Relaxed structures: Mg3PAs

Biaxial strain was applied to Mg3PAs in the (001) plane. Positive strain is tensile. Indices refer to the conventional cell of the ordered crystal (Pmm2). On the tetragonal axes of the simpler crystal in which P and As aren't told apart, (001) is of the type {001}. The atoms and the rest of the lattice relaxed, so that the only stress is the imposed one.

Mg3PAs (Pmm2), +1% biaxial strain in the (001) plane, relaxed in PBEsol (VASP):
{"group": "Pmm2", "cell": {"a": 4.274, "b": 4.377, "c": 6.164}, "sites": [["As", "1c", 0.5, 0, 0.8841], ["Mg", "1a", 0, 0, 0.1418], ["Mg", "1d", 0.5, 0.5, 0.1271], ["Mg", "1d", 0.5, 0.5, 0.6231], ["P", "1b", 0, 0.5, 0.3678]]}

Mg3PAs (Pmm2), +2% biaxial strain in the (001) plane, relaxed in PBEsol (VASP):
{"group": "Pmm2", "cell": {"a": 4.316, "b": 4.421, "c": 6.13}, "sites": [["As", "1c", 0.5, 0, 0.8849], ["Mg", "1a", 0, 0, 0.1418], ["Mg", "1d", 0.5, 0.5, 0.1271], ["Mg", "1d", 0.5, 0.5, 0.6231], ["P", "1b", 0, 0.5, 0.367]]}

Mg3PAs (Pmm2), +3% biaxial strain in the (001) plane, relaxed in PBEsol (VASP):
{"group": "Pmm2", "cell": {"a": 4.358, "b": 4.464, "c": 6.097}, "sites": [["As", "1c", 0.5, 0, 0.8857], ["Mg", "1a", 0, 0, 0.1419], ["Mg", "1d", 0.5, 0.5, 0.1272], ["Mg", "1d", 0.5, 0.5, 0.6231], ["P", "1b", 0, 0.5, 0.3661]]}

Mg3PAs (Pmm2), +3% biaxial strain in the (001) plane, other dimensions held, relaxed in PBEsol (VASP):
{"group": "Pmm2", "cell": {"a": 4.358, "b": 4.464, "c": 6.199}, "sites": [["As", "1c", 0.5, 0, 0.8873], ["Mg", "1a", 0, 0, 0.1415], ["Mg", "1d", 0.5, 0.5, 0.1274], ["Mg", "1d", 0.5, 0.5, 0.623], ["P", "1b", 0, 0.5, 0.3648]]}
